Relaxed surfaces of Mg3B2N4 (Ccce)

Miller indices refer to the conventional cell with roughly a = 5.5 Å, b = 9.1 Å, c = 21.1 Å. A slab's termination, or an adsorbate's site, needn't be the most stable one. Unless it was free, the lattice is the bulk crystal's, which may come from another functional.

A (001) slab (16 B, 24 Mg and 32 N atoms), relaxed in r2SCAN with the first 38 atoms held:
72
Lattice="5.2307 0 0 -0.4567 9.3086 0 0 0 36.6113" pbc="T T F"
Mg 0 0 12.611
Mg 2.387 4.654 12.611
N 0.111 1.542 14.195
B 1.194 2.327 14.177
N 2.276 3.113 14.195
N 2.498 6.196 14.195
B 3.581 6.981 14.177
N 4.663 7.767 14.195
Mg 0 0 15.458
Mg 3.809 2.327 15.458
Mg 2.387 4.654 15.458
Mg 0.965 6.981 15.458
B 2.615 0 16.739
N 3.808 0.605 16.721
N 3.809 4.049 16.721
B -0.228 4.654 16.739
N 0.965 5.259 16.721
N 0.966 8.704 16.721
Mg 0 0 18.306
Mg 2.387 4.654 18.306
B 2.615 0 19.826
B -0.228 4.654 19.826
N 3.861 0.469 19.853
N 3.756 4.185 19.853
N 1.018 5.123 19.853
N 0.913 8.84 19.853
Mg 3.809 2.327 20.733
Mg 0.965 6.981 20.733
Mg 0 0 21.329
Mg 2.387 4.654 21.329
N -0.053 1.858 22.209
B 1.194 2.327 22.236
N 2.44 2.796 22.209
N 2.334 6.512 22.209
B 3.581 6.981 22.236
N 4.827 7.451 22.209
Mg 3.809 2.327 23.756
Mg 0.965 6.981 23.756
Mg 3.809 2.327 7.384
B 2.692 0.008 8.641
N 3.759 0.846 8.563
N 3.859 3.809 8.563
B 4.925 4.646 8.641
N 0.722 5.415 8.798
N 1.209 8.548 8.798
Mg 2.336 4.661 9.625
Mg -0.406 9.301 9.625
Mg 0.965 6.981 10.048
Mg 3.809 2.327 10.165
N 0.17 1.475 11.065
B 1.194 2.327 11.09
N 2.217 3.179 11.065
N 2.592 6.087 11.059
B 3.581 6.981 11.082
N 4.57 7.876 11.059
N 2.372 6.418 25.295
B 3.581 6.981 25.28
N 4.789 7.545 25.295
N -0.016 1.753 25.374
B 1.194 2.327 25.356
N 2.403 2.901 25.374
Mg 2.451 4.668 26.477
Mg 4.71 9.295 26.477
Mg 0.965 6.981 26.551
Mg 3.809 2.327 26.786
N 3.64 0.534 27.647
N 3.977 4.121 27.647
B -0.133 4.75 27.832
B 2.063 9.213 27.832
N 1.025 5.458 27.942
N 0.905 8.505 27.942
Mg 0.965 6.981 29.129
